Relaxed point defects in Na5Hf4Au3O12 (P-62m)

Each is one defect in a periodic cell, named by the atoms that it adds and removes. Nearby atoms may have rearranged, and its site needn't be the most stable one. Unless it was free, the lattice is the bulk crystal's, which may come from another functional.

O in place of one Au atom (Au8Hf12Na15O37, charge -1), loosely relaxed in r2SCAN:
72
Lattice="8.4738 4.8923 0 0 9.7847 0 0 0 11.7428" pbc="T T T"
O 1.042 1.882 1.569
O 3.847 3.057 1.586
O 0.669 4.89 1.58
O 6.291 4.89 1.585
O 3.849 6.723 1.59
O 1.043 7.902 1.577
O 6.672 7.94 1.563
O 6.672 11.622 1.562
O 3.463 9.78 1.662
Hf 2.783 1.661 2.691
Hf 5.613 3.259 2.674
Hf 5.613 6.519 2.679
Hf 2.785 8.116 2.697
Hf 8.435 8.152 2.664
Hf 8.434 11.411 2.667
Na 2.782 4.887 3.313
Na 5.603 9.786 3.284
Na 8.403 4.889 3.69
O 1.679 2.992 3.833
O 4.97 4.89 3.821
O 1.682 6.781 3.834
O 7.314 6.827 3.818
O 4.518 7.888 3.837
O 2.146 9.785 3.826
O 7.799 9.781 3.817
O 4.512 11.685 3.832
O 7.309 12.734 3.819
O 1.573 9.748 5.183
Au 1.765 3.011 5.884
Au 4.944 4.895 5.876
Au 1.785 6.749 5.887
Au 7.329 6.863 5.869
Au 4.552 7.975 5.893
Au 7.796 9.787 5.881
Au 4.549 11.606 5.893
Au 7.314 12.675 5.87
Na 0.332 9.772 7.187
O 1.805 2.987 7.927
O 5.034 4.883 7.922
O 7.457 6.737 7.915
O 1.808 6.773 7.932
O 4.617 7.906 7.936
O 7.878 9.777 7.931
O 4.616 11.648 7.944
O 7.452 12.809 7.916
O 2.296 9.777 8.053
Na 2.874 4.877 8.606
Na 5.711 9.774 8.611
Hf 0.072 3.227 9.052
Hf 0.07 6.542 9.052
Hf 5.701 6.503 9.064
Hf 2.872 8.19 9.07
Hf 2.869 11.363 9.074
Hf 5.702 13.049 9.067
O 0.756 4.884 10.146
O 6.771 7.937 10.143
O 6.77 11.615 10.149
O 1.148 1.9 10.213
O 3.961 3.066 10.176
O 6.327 4.885 10.195
O 3.963 6.705 10.174
O 1.15 7.87 10.21
O 3.653 9.776 10.264
Na 1.975 3.386 11.736
Na 4.584 4.886 11.712
Na 1.973 6.393 11.736
Na 7.614 6.398 11.722
Na 4.781 8.242 11.735
Na 1.776 9.775 11.724
Na 7.43 9.773 11.686
Na 4.78 11.316 11.733
Na 7.622 13.159 11.726

O in place of one Au atom (Au8Hf12Na15O37, charge -3), loosely relaxed in r2SCAN:
72
Lattice="8.4738 4.8923 0 0 9.7847 0 0 0 11.7428" pbc="T T T"
Na 2.011 6.39 0.001
Na 4.757 8.267 0
Na 1.834 9.685 -0.001
Na 7.413 9.774 -0.001
Na 4.817 11.279 -0.001
O 1.1 1.918 1.479
O 3.935 3.08 1.533
O 1.081 7.877 1.501
O 6.725 7.913 1.549
O 3.704 9.779 1.519
O 6.704 11.582 1.543
O 0.691 4.85 1.556
O 6.361 4.863 1.565
O 3.929 6.714 1.562
Hf 5.654 6.495 2.636
Hf 2.832 11.348 2.586
Hf 5.668 12.988 2.644
Hf 0.03 3.225 2.665
Hf 0.076 6.493 2.688
Hf 2.778 8.116 2.741
Na 5.663 9.759 3.033
O 2.027 9.794 3.424
Na 2.849 4.824 3.492
O 1.764 6.697 3.713
O 1.734 2.926 3.812
O 5.062 4.855 3.821
Na 8.402 4.858 3.779
O 7.345 6.812 3.805
O 4.599 7.879 3.826
O 7.832 9.739 3.799
O 4.542 11.631 3.784
O 7.366 12.673 3.802
Au 1.746 2.887 5.869
Au 5.044 4.823 5.87
Au 7.335 6.775 5.869
Au 4.694 7.921 5.87
Au 2.349 9.052 5.867
Au 7.79 9.742 5.87
O 0.504 9.962 5.866
Au 4.537 11.54 5.87
Au 7.39 12.65 5.87
O 1.735 2.924 7.927
O 5.063 4.854 7.919
O 7.346 6.81 7.933
O 4.598 7.878 7.915
O 7.834 9.738 7.941
O 7.368 12.672 7.938
Na 8.405 4.856 7.953
O 1.766 6.696 8.029
O 4.543 11.629 7.955
Na 2.85 4.822 8.244
O 2.033 9.79 8.311
Na 5.665 9.759 8.707
Hf 2.78 8.115 9.003
Hf 0.031 3.224 9.073
Hf 0.077 6.491 9.053
Hf 5.655 6.494 9.104
Hf 5.669 12.987 9.095
Hf 2.833 11.346 9.153
O 3.936 3.078 10.205
O 0.691 4.847 10.184
O 6.362 4.861 10.174
O 3.932 6.713 10.181
O 1.083 7.876 10.241
O 6.727 7.913 10.19
O 3.704 9.779 10.224
O 6.705 11.581 10.198
O 1.1 1.915 10.258
Na 1.985 3.43 11.74
Na 4.603 4.856 11.74
Na 7.679 6.39 11.741
Na 7.662 13.103 11.742

O in place of one Au atom (Au8Hf12Na15O37, charge -2, atomic moments summing to 1 μB), loosely relaxed in r2SCAN:
72
Lattice="8.4738 4.8923 0 0 9.7847 0 0 0 11.7428" pbc="T T T"
Na 1.969 3.347 0
Na 7.639 13.099 -0.001
O 6.335 4.846 1.549
O 3.918 6.694 1.549
O 1.069 7.921 1.531
O 6.725 7.913 1.54
O 3.567 9.756 1.537
O 6.705 11.567 1.549
O 1.087 1.806 1.559
O 3.899 3.015 1.57
O 0.71 4.84 1.563
Hf 2.855 11.347 2.645
Hf 0.015 3.218 2.659
Hf 0.071 6.491 2.706
Hf 5.664 6.481 2.651
Hf 2.818 8.06 2.69
Hf 5.687 12.985 2.651
Na 5.668 9.747 3.09
Na 2.838 4.826 3.497
O 1.762 6.728 3.733
Na 0.049 9.759 3.681
O 1.729 2.914 3.821
O 5.048 4.85 3.817
O 7.352 6.796 3.785
O 4.604 7.866 3.796
O 2.307 9.716 3.793
O 7.839 9.732 3.8
O 4.581 11.629 3.794
O 7.384 12.703 3.792
O 0.222 0.215 5.869
Au 1.739 2.93 5.87
Au 5.017 4.835 5.87
Au 7.271 6.813 5.871
Au 4.663 7.965 5.87
Au 2.352 9.621 5.87
Au 7.766 9.748 5.869
Au 4.625 11.573 5.87
Au 7.399 12.684 5.87
O 1.729 2.914 7.918
O 5.047 4.852 7.922
O 4.605 7.867 7.943
O 2.306 9.719 7.947
O 7.841 9.734 7.938
O 4.58 11.632 7.946
O 7.385 12.707 7.948
O 1.762 6.73 8.005
O 7.353 6.797 7.956
Na 0.05 9.762 8.061
Na 2.837 4.827 8.243
Na 5.669 9.749 8.647
Hf 0.071 6.493 9.033
Hf 2.818 8.061 9.048
Hf 0.016 3.221 9.081
Hf 5.664 6.483 9.089
Hf 2.855 11.349 9.096
Hf 5.687 12.988 9.088
O 1.089 1.811 10.184
O 3.899 3.018 10.17
O 0.71 4.844 10.176
O 6.335 4.849 10.191
O 3.918 6.696 10.19
O 1.07 7.922 10.208
O 6.725 7.915 10.198
O 3.568 9.758 10.201
O 6.706 11.571 10.19
Na 4.565 4.849 11.741
Na 7.627 6.344 11.741
Na 1.964 6.363 11.741
Na 4.771 8.249 11.741
Na 1.768 9.713 11.741
Na 7.42 9.776 11.741
Na 4.791 11.264 11.741

O in place of one Au atom (Au8Hf12Na15O37, charge -4, atomic moments summing to 0.8 μB), loosely relaxed in r2SCAN:
72
Lattice="8.4738 4.8923 0 0 9.7847 0 0 0 11.7428" pbc="T T T"
Na 1.999 6.337 -0.001
Na 4.758 8.243 -0.001
Na 1.803 9.677 0
O 1.096 1.912 1.47
O 3.921 3.074 1.517
O 0.69 4.84 1.546
O 6.367 4.831 1.544
O 3.898 6.62 1.493
O 1.058 7.844 1.459
O 6.734 7.897 1.528
O 3.692 9.778 1.48
O 6.695 11.563 1.541
Hf 5.626 6.5 2.618
Hf 2.83 11.327 2.578
Hf 5.662 12.985 2.626
Hf 0.021 3.212 2.655
Hf 0.076 6.491 2.678
Hf 2.799 8.095 2.681
Na 5.663 9.762 3.046
Na 2.849 4.826 3.447
O 2.003 9.756 3.373
O 4.588 7.882 3.644
O 1.763 6.714 3.701
O 4.536 11.631 3.743
O 1.734 2.918 3.804
O 5.065 4.854 3.818
Na 8.389 4.853 3.807
O 7.335 6.811 3.795
O 7.841 9.731 3.787
O 7.357 12.662 3.8
Au 1.753 2.885 5.87
Au 5.045 4.829 5.87
Au 7.323 6.794 5.869
Au 5.012 8.485 5.871
Au 2.529 9.383 5.869
Au 7.724 9.734 5.87
O 0.501 9.944 5.869
Au 4.574 11.441 5.87
Au 7.384 12.644 5.87
O 1.734 2.917 7.935
O 5.065 4.854 7.921
Na 8.392 4.853 7.931
O 7.334 6.81 7.943
O 7.358 12.663 7.939
O 1.764 6.714 8.038
O 7.841 9.731 7.953
O 4.537 11.63 7.997
O 4.587 7.882 8.097
Na 2.848 4.825 8.292
O 2.006 9.754 8.365
Na 5.663 9.761 8.696
Hf 0.022 3.211 9.083
Hf 0.078 6.492 9.061
Hf 5.627 6.499 9.122
Hf 2.799 8.094 9.06
Hf 5.662 12.985 9.113
Hf 2.83 11.327 9.161
O 3.921 3.075 10.221
O 0.691 4.839 10.192
O 6.367 4.831 10.196
O 3.899 6.619 10.247
O 6.735 7.897 10.211
O 6.696 11.563 10.198
O 1.094 1.91 10.268
O 1.058 7.843 10.281
O 3.692 9.778 10.26
Na 1.992 3.422 11.74
Na 4.59 4.845 11.741
Na 7.662 6.359 11.741
Na 7.404 9.757 11.741
Na 4.813 11.268 11.741
Na 7.642 13.084 11.741

Na in place of one O atom (Au9Hf12Na16O35, charge +1), loosely relaxed in r2SCAN:
72
Lattice="8.4738 4.8923 0 0 9.7847 0 0 0 11.7428" pbc="T T T"
Na 1.918 3.373 0.01
Na 1.919 6.41 0.007
Na 1.846 9.783 0.047
O 6.246 4.903 1.521
O 1.033 1.855 1.62
O 3.803 3.05 1.608
O 0.647 4.895 1.581
O 3.804 6.74 1.609
O 1.033 7.933 1.615
O 6.658 7.952 1.579
O 6.659 11.625 1.57
O 3.378 9.788 1.864
Na 8.317 4.897 2.509
Hf 5.616 3.277 2.666
Hf 5.615 6.518 2.687
Hf 8.412 8.172 2.704
Hf 8.411 11.402 2.703
Hf 2.773 1.733 2.764
Hf 2.773 8.056 2.761
Na 2.797 4.893 2.996
Na 5.556 9.79 3.065
O 7.378 12.893 3.741
O 1.694 3.134 3.832
O 4.929 4.894 3.79
O 1.694 6.653 3.828
O 7.381 6.687 3.752
O 4.557 7.882 3.839
O 7.693 9.788 3.805
O 4.566 11.703 3.827
Au 1.368 9.779 4.659
Au 4.887 4.903 5.84
Au 7.538 6.585 5.817
Au 7.528 12.979 5.8
Au 1.797 3.072 5.88
Au 1.803 6.691 5.878
Au 4.803 7.756 5.863
Au 7.687 9.786 5.853
Au 4.829 11.843 5.854
Na 3.301 9.813 6.354
O 1.842 2.99 7.918
O 5.007 4.891 7.878
O 7.482 6.723 7.87
O 1.846 6.779 7.917
O 4.615 7.953 7.904
O 7.841 9.778 7.884
O 4.609 11.611 7.902
O 7.481 12.835 7.858
O 2.2 9.781 8.119
Na 2.882 4.885 8.693
Na 0.065 9.779 8.693
Na 5.721 9.782 8.768
Hf 0.069 3.253 8.98
Hf 0.068 6.523 8.972
Hf 5.709 6.52 8.984
Hf 5.709 13.04 8.979
Hf 2.868 8.17 9.12
Hf 2.866 11.392 9.128
O 3.984 3.077 10.144
O 0.763 4.889 10.084
O 6.438 4.887 10.08
O 3.984 6.704 10.147
O 6.773 7.948 10.081
O 6.772 11.615 10.077
O 1.106 1.867 10.18
O 1.105 7.91 10.171
O 3.664 9.782 10.278
Na 4.619 4.893 11.624
Na 7.591 6.48 11.664
Na 4.816 8.201 11.732
Na 7.458 9.785 11.661
Na 4.816 11.365 11.73
Na 7.601 13.086 11.654

Na in place of one O atom (Au9Hf12Na16O35, charge +3), loosely relaxed in r2SCAN:
72
Lattice="8.4738 4.8923 0 0 9.7847 0 0 0 11.7428" pbc="T T T"
O 3.969 3.077 1.523
O 6.402 4.894 1.526
O 3.969 6.708 1.528
O 1.142 1.864 1.577
O 0.768 4.893 1.609
O 1.143 7.921 1.575
O 6.775 7.949 1.61
O 6.769 11.617 1.604
O 3.416 9.786 1.935
Na 0.039 9.786 2.345
Hf 2.94 1.83 2.615
Hf 2.941 7.959 2.617
Hf 0.045 3.277 2.675
Hf 0.039 6.509 2.667
Hf 5.763 6.496 2.679
Hf 5.761 13.076 2.673
Na 5.649 9.785 3.322
Na 2.843 4.904 3.638
O 5.078 4.893 3.814
O 7.532 6.634 3.779
O 4.626 7.802 3.814
O 7.887 9.786 3.832
O 4.624 11.77 3.811
O 7.522 12.927 3.778
O 1.763 2.932 3.864
O 1.752 6.869 3.867
Na 0.277 9.772 4.945
Au 4.615 7.807 5.848
Au 2.804 9.793 5.817
Au 4.61 11.769 5.843
Au 1.736 2.861 5.894
Au 5.005 4.902 5.858
Au 1.708 6.95 5.892
Au 7.329 6.89 5.86
Au 7.874 9.779 5.869
Au 7.317 12.647 5.854
O 1.722 2.974 7.906
O 4.969 4.894 7.875
O 1.716 6.818 7.901
O 7.351 6.809 7.884
O 4.527 7.9 7.873
O 7.833 9.781 7.889
O 4.523 11.67 7.87
O 7.342 12.746 7.877
O 2.132 9.785 8.001
Na 2.795 4.893 8.58
Na 8.436 4.888 8.596
Na 5.645 9.784 8.592
Hf 5.617 3.262 9.026
Hf 5.62 6.521 9.028
Hf 8.464 8.152 9.042
Hf 8.46 11.413 9.045
Hf 2.8 8.181 9.074
Hf 2.795 11.39 9.072
O 3.882 3.062 10.128
O 0.7 4.893 10.126
O 6.351 4.891 10.097
O 3.882 6.72 10.129
O 6.69 7.953 10.121
O 6.687 11.614 10.12
O 1.041 1.844 10.157
O 1.041 7.938 10.153
O 3.576 9.784 10.21
Na 7.591 6.452 11.621
Na 4.864 8.212 11.635
Na 4.862 11.354 11.632
Na 7.59 13.117 11.619
Na 1.952 3.402 11.665
Na 4.602 4.893 11.687
Na 1.954 6.383 11.664
Na 1.828 9.785 11.718
Na 7.451 9.782 11.716

Na in place of one O atom (Au9Hf12Na16O35, charge -1), loosely relaxed in r2SCAN:
72
Lattice="8.4738 4.8923 0 0 9.7847 0 0 0 11.7428" pbc="T T T"
Na 1.763 9.761 0.027
O 3.869 2.867 1.43
O 0.652 4.851 1.524
O 6.523 4.858 1.519
O 3.926 6.799 1.492
O 6.702 7.919 1.543
O 6.731 11.536 1.48
O 1.056 1.782 1.573
O 1.069 7.893 1.59
O 3.389 9.704 1.737
Hf 8.468 8.111 2.597
Hf 8.438 11.361 2.634
Hf 5.607 12.966 2.6
Hf 5.656 6.393 2.655
Hf 2.849 7.988 2.679
Hf 2.884 11.439 2.688
Na 5.65 9.673 2.875
Na 8.45 14.623 2.944
O 4.677 4.787 3.26
O 4.644 11.527 3.659
O 7.343 12.756 3.747
O 1.675 2.931 3.819
O 1.678 6.718 3.827
O 7.417 6.739 3.78
O 4.593 7.832 3.801
O 7.79 9.737 3.791
Na 2.75 4.831 4.131
Au 2.113 9.688 4.927
Au 5.55 5.326 5.595
Au 7.551 6.827 5.837
Au 7.769 9.797 5.846
Na 4.917 10.718 5.785
Au 7.302 12.827 5.82
Au 1.592 2.819 5.871
Au 1.669 6.843 5.881
Au 4.509 7.891 5.864
Au 4.074 3.413 6.239
O 1.657 2.906 7.898
O 1.712 6.765 7.909
O 7.368 6.781 7.887
O 4.551 7.925 7.909
O 7.783 9.767 7.896
O 7.338 12.785 7.89
O 2.147 9.753 7.972
O 4.597 11.501 8.017
O 4.833 4.885 8.21
Na 8.445 4.883 8.593
Na 2.717 4.854 8.679
Na 5.665 9.72 8.815
Hf 5.575 3.242 9.046
Hf 2.79 8.172 9.023
Hf 2.824 11.328 9.023
Hf 8.425 11.421 9.026
Hf 5.607 6.465 9.06
Hf 8.446 8.119 9.081
O 0.707 4.886 10.104
O 1.032 7.915 10.146
O 1.033 1.833 10.168
O 3.843 3.039 10.172
O 6.458 4.883 10.17
O 3.888 6.752 10.173
O 6.708 7.961 10.163
O 3.538 9.75 10.221
O 6.71 11.579 10.159
Na 4.791 11.269 11.635
Na 1.983 3.297 11.729
Na 4.612 4.864 11.732
Na 1.955 6.391 11.706
Na 7.59 6.371 11.701
Na 4.792 8.226 11.7
Na 7.428 9.775 11.692
Na 7.597 13.144 11.689

Na in place of one O atom (Au9Hf12Na16O35, charge -3), loosely relaxed in r2SCAN:
72
Lattice="8.4738 4.8923 0 0 9.7847 0 0 0 11.7428" pbc="T T T"
Na 1.865 9.826 0.005
O 4.012 3.046 1.413
O 0.587 4.873 1.381
O 6.397 4.886 1.446
O 1.15 1.774 1.471
O 3.963 6.743 1.461
O 1.11 7.956 1.505
O 6.644 8.044 1.538
O 6.808 11.665 1.457
O 3.403 9.747 1.796
Na 0.128 9.727 2.415
Hf 2.982 1.835 2.631
Hf 0.111 3.228 2.591
Hf 0.091 6.433 2.58
Hf 5.784 6.489 2.603
Hf 2.898 7.927 2.647
Hf 5.762 13.009 2.596
Na 5.678 9.655 3.193
O 1.917 3.317 3.382
O 7.613 6.526 3.373
O 1.828 6.523 3.549
O 4.783 11.593 3.554
O 7.508 12.809 3.749
O 5.181 4.852 3.83
O 4.609 7.739 3.802
O 7.883 9.758 3.767
Na 2.854 4.883 4.536
Na 8.127 5.045 4.943
Au 2.424 9.946 4.982
Au 1.101 2.43 5.845
Au 7.992 9.788 5.842
Au 7.272 12.514 5.834
Au 3.781 2.33 5.879
Au 5.247 4.864 5.898
Au 1.618 7.642 5.945
Au 4.398 7.893 5.884
Au 6.937 7.275 5.959
O 5.101 4.88 7.929
O 4.575 7.872 7.947
O 7.917 9.753 7.918
O 7.375 12.68 7.888
O 1.802 6.736 8.011
O 2.239 9.797 8.083
O 4.66 11.587 8.087
O 1.873 3.125 8.185
O 7.552 6.597 8.311
Na 0.093 9.636 8.405
Na 2.938 4.943 8.717
Na 5.731 9.735 8.657
Hf 0.12 3.202 9.106
Hf 0.078 6.48 9.063
Hf 5.742 6.525 9.121
Hf 2.852 8.19 9.1
Hf 2.879 11.414 9.075
Hf 5.667 12.998 9.094
O 3.954 3.113 10.232
O 0.735 4.926 10.208
O 6.351 4.88 10.22
O 3.906 6.694 10.197
O 1.056 7.98 10.175
O 6.657 8.063 10.205
O 6.769 11.61 10.177
O 1.129 1.841 10.304
O 3.646 9.754 10.291
Na 7.649 13.16 11.638
Na 2.023 3.407 11.734
Na 4.599 4.889 11.731
Na 1.966 6.399 11.698
Na 7.644 6.467 11.673
Na 4.818 8.26 11.72
Na 7.366 9.786 11.678
Na 4.87 11.302 11.684

Na in place of one O atom (Au9Hf12Na16O35, charge -4, atomic moments summing to 0.7 μB), loosely relaxed in r2SCAN:
72
Lattice="8.4738 4.8923 0 0 9.7847 0 0 0 11.7428" pbc="T T T"
Na 4.596 4.895 0.001
O 4.023 3.068 1.401
O 0.579 4.891 1.38
O 6.402 4.913 1.449
O 3.983 6.769 1.449
O 6.811 11.676 1.449
O 1.141 1.785 1.462
O 1.107 7.991 1.488
O 6.655 8.063 1.545
O 3.463 9.767 1.686
Na 0.135 9.751 2.424
Hf 2.984 1.818 2.603
Hf 0.126 3.244 2.588
Hf 0.102 6.463 2.574
Hf 5.777 6.514 2.604
Hf 2.906 7.986 2.611
Hf 5.755 13.024 2.576
Na 5.705 9.679 3.243
O 1.938 3.328 3.349
O 7.608 6.551 3.376
O 1.867 6.532 3.474
O 4.787 11.609 3.535
O 7.506 12.833 3.713
O 5.175 4.87 3.818
O 4.603 7.773 3.785
O 7.906 9.779 3.765
Na 2.796 4.909 4.566
Au 2.39 9.928 4.803
Na 8.097 5.042 4.929
Au 1.072 2.414 5.843
Au 7.258 12.489 5.838
Au 3.726 2.376 5.857
Au 5.23 4.861 5.898
Au 1.555 7.653 5.922
Au 4.332 7.884 5.89
Au 8.002 9.78 5.86
Au 6.912 7.27 5.968
O 5.122 4.863 7.94
O 7.912 9.736 7.946
O 7.379 12.654 7.926
O 4.582 7.858 7.968
O 1.839 6.668 8.114
O 2.255 9.778 8.098
O 4.67 11.56 8.12
O 1.876 3.108 8.219
O 7.56 6.584 8.329
Na 0.108 9.623 8.25
Na 2.974 4.897 8.748
Na 5.736 9.718 8.677
Hf 0.127 3.188 9.129
Hf 0.094 6.466 9.083
Hf 5.749 6.509 9.135
Hf 2.851 8.16 9.108
Hf 2.891 11.393 9.089
Hf 5.677 12.972 9.114
O 3.951 3.111 10.241
O 0.72 4.903 10.248
O 6.336 4.868 10.243
O 3.924 6.683 10.222
O 1.053 7.982 10.197
O 6.661 8.046 10.22
O 6.765 11.595 10.212
O 1.134 1.827 10.326
O 3.649 9.742 10.3
Na 7.656 13.17 11.639
Na 2.027 3.409 11.739
Na 1.972 6.396 11.713
Na 7.64 6.459 11.689
Na 4.826 8.278 11.722
Na 1.848 9.818 11.729
Na 7.35 9.788 11.693
Na 4.855 11.284 11.702

Na in place of one Hf atom (Au9Hf11Na16O36, charge -3), loosely relaxed in r2SCAN:
72
Lattice="8.4738 4.8923 0 0 9.7847 0 0 0 11.7428" pbc="T T T"
Na 4.586 4.882 0.058
Na 1.929 6.479 0.052
Na 4.726 8.215 0.051
Na 1.824 9.767 0.051
Na 4.78 11.316 0.058
Na 7.584 13.159 0.058
Na 1.835 3.384 0.159
Na 7.664 6.504 0.16
Na 7.452 9.683 0.16
O 1.208 1.637 1.479
O 0.805 5.12 1.483
O 6.465 7.924 1.481
O 3.905 3.06 1.568
O 6.348 4.878 1.568
O 3.794 6.682 1.598
O 1.069 8.052 1.598
O 3.616 9.729 1.596
O 6.7 11.636 1.568
Hf 2.773 1.653 2.683
Hf 5.651 3.263 2.747
Hf 0.01 6.468 2.686
Hf 5.696 6.561 2.684
Hf 2.827 8.154 2.687
Na 0.034 0.075 2.946
Na 0.001 3.265 2.854
Na 2.747 4.882 2.947
Na 5.698 9.724 2.946
O 4.848 4.853 3.788
O 1.759 6.759 3.83
O 4.569 7.927 3.831
O 2.154 9.778 3.828
O 4.676 11.558 3.785
O 7.429 12.949 3.789
O 1.984 3.005 3.892
O 7.264 6.566 3.89
O 7.701 10.003 3.892
Au 4.825 4.881 5.833
Au 4.675 11.537 5.83
Au 7.446 12.95 5.832
Au 1.855 3.094 5.873
Au 7.41 6.62 5.873
Au 1.79 6.691 5.865
Au 4.604 7.976 5.864
Au 2.086 9.803 5.862
Au 7.687 9.862 5.876
O 1.754 3.045 7.941
O 4.965 4.899 7.914
O 1.751 6.744 7.936
O 7.412 6.738 7.944
O 4.582 7.923 7.934
O 2.146 9.789 7.935
O 7.785 9.781 7.944
O 4.574 11.636 7.913
O 7.41 12.818 7.913
Na 2.827 4.894 8.639
Na 0.005 9.777 8.64
Na 5.645 9.783 8.636
Hf 2.823 1.641 9.05
Hf 0.001 3.26 9.038
Hf 2.827 8.153 9.03
Hf 5.65 13.045 9.009
Hf 5.661 6.517 9.051
Hf 8.466 11.407 9.051
O 1.066 1.844 10.133
O 3.899 3.053 10.126
O 0.697 4.891 10.133
O 6.344 4.881 10.128
O 3.882 6.729 10.136
O 6.714 7.941 10.131
O 1.063 7.952 10.133
O 3.533 9.781 10.133
O 6.707 11.635 10.129

Hf in place of one O atom (Au9Hf13Na15O35, charge +4), loosely relaxed in r2SCAN:
72
Lattice="8.4738 4.8923 0 0 9.7847 0 0 0 11.7428" pbc="T T T"
O 6.605 11.681 1.544
O 0.98 1.821 1.606
O 3.81 3.044 1.643
O 0.507 4.89 1.586
O 6.266 4.895 1.6
O 3.815 6.744 1.646
O 6.603 7.884 1.551
O 0.982 7.962 1.606
Na 5.668 9.784 2.25
O 3.428 9.782 2.572
Hf 2.62 1.903 2.683
Hf 5.631 3.313 2.7
Hf 5.632 6.47 2.713
Hf 2.618 7.876 2.688
Hf 8.294 8.196 2.699
Hf 8.297 11.37 2.699
Na 8.384 4.892 2.908
Na 2.803 4.886 3.624
O 7.437 9.784 3.737
O 1.575 3.128 3.844
O 1.575 6.646 3.845
O 7.34 6.716 3.808
O 7.337 12.855 3.797
O 4.96 4.889 3.872
O 4.533 7.923 3.968
O 4.544 11.64 3.954
Hf 4.078 9.788 4.66
Au 1.614 9.79 5.313
Au 7.537 9.795 5.812
Au 7.51 12.969 5.843
Au 1.732 3.052 5.894
Au 4.981 4.895 5.915
Au 7.521 6.597 5.859
Au 1.73 6.705 5.897
Au 4.748 7.692 6.057
Au 4.763 11.887 6.05
O 7.831 9.786 7.826
O 1.854 3.011 7.896
O 5.058 4.896 7.921
O 7.473 6.715 7.882
O 1.858 6.768 7.899
O 7.474 12.857 7.871
O 4.684 7.939 8.007
O 2.291 9.785 7.974
O 4.682 11.636 8.004
Na 2.908 4.891 8.691
Na 0.105 9.785 8.653
Na 5.736 9.787 8.759
Hf 0.074 6.53 8.948
Hf 0.075 3.26 8.953
Hf 5.741 6.498 9.082
Hf 2.869 8.196 9.055
Hf 2.868 11.376 9.056
Hf 5.743 13.074 9.077
O 0.774 4.895 10.047
O 1.106 1.848 10.123
O 3.967 3.101 10.143
O 3.965 6.686 10.147
O 1.106 7.94 10.119
O 6.803 7.953 10.107
O 6.804 11.621 10.104
O 6.455 4.894 10.184
O 3.605 9.786 10.292
Na 7.505 9.79 11.513
Na 1.916 3.405 11.63
Na 4.586 4.896 11.649
Na 1.918 6.385 11.628
Na 4.868 8.117 11.597
Na 1.666 9.785 11.582
Na 4.87 11.451 11.591
Na 7.631 6.455 11.664
Na 7.632 13.116 11.662

Hf in place of one O atom (Au9Hf13Na15O35, charge +3, atomic moments summing to 0.8 μB), loosely relaxed in r2SCAN:
72
Lattice="8.4738 4.8923 0 0 9.7847 0 0 0 11.7428" pbc="T T T"
O 6.604 7.889 1.537
O 6.589 11.65 1.545
O 0.979 1.835 1.585
O 3.816 3.067 1.619
O 0.506 4.891 1.551
O 6.277 4.866 1.596
O 3.84 6.719 1.634
O 0.974 7.952 1.611
Na 5.647 9.769 2.398
O 3.357 9.785 2.463
Hf 2.627 1.915 2.676
Hf 5.62 3.282 2.707
Hf 5.635 6.468 2.697
Hf 2.633 7.864 2.71
Hf 8.307 8.196 2.684
Hf 8.309 11.366 2.679
Na 8.379 4.882 2.861
Na 2.835 4.893 3.692
O 7.506 9.778 3.749
O 1.576 3.162 3.824
O 1.561 6.619 3.844
O 7.353 6.718 3.791
O 7.332 12.829 3.794
O 4.987 4.878 3.876
O 4.617 7.94 3.921
O 4.518 11.585 3.908
Hf 3.842 9.72 4.642
Au 1.383 9.88 5.286
Au 7.595 9.795 5.821
Au 7.486 12.941 5.842
Au 1.742 3.066 5.89
Au 4.987 4.896 5.919
Au 7.499 6.619 5.853
Au 1.747 6.73 5.895
Au 4.807 7.724 6.018
Au 4.749 11.802 6.006
O 7.85 9.793 7.846
O 1.861 3.021 7.908
O 5.06 4.901 7.928
O 7.476 6.731 7.887
O 1.863 6.782 7.908
O 7.479 12.852 7.878
O 4.684 7.932 7.985
O 2.306 9.791 7.996
O 4.682 11.647 7.988
Na 2.912 4.897 8.693
Na 0.113 9.79 8.651
Na 5.739 9.789 8.741
Hf 0.087 3.266 8.963
Hf 0.085 6.536 8.965
Hf 5.742 6.506 9.082
Hf 2.884 8.203 9.06
Hf 2.882 11.383 9.058
Hf 5.743 13.071 9.07
O 1.116 1.849 10.13
O 3.977 3.104 10.148
O 0.782 4.901 10.064
O 1.119 7.947 10.132
O 6.806 7.96 10.109
O 6.807 11.623 10.109
O 6.462 4.898 10.178
O 3.976 6.694 10.152
O 3.625 9.791 10.299
Na 7.481 9.787 11.53
Na 4.863 8.125 11.626
Na 1.716 9.784 11.636
Na 4.868 11.446 11.61
Na 1.915 3.414 11.651
Na 4.593 4.894 11.665
Na 1.92 6.399 11.663
Na 7.641 6.459 11.663
Na 7.622 13.123 11.68
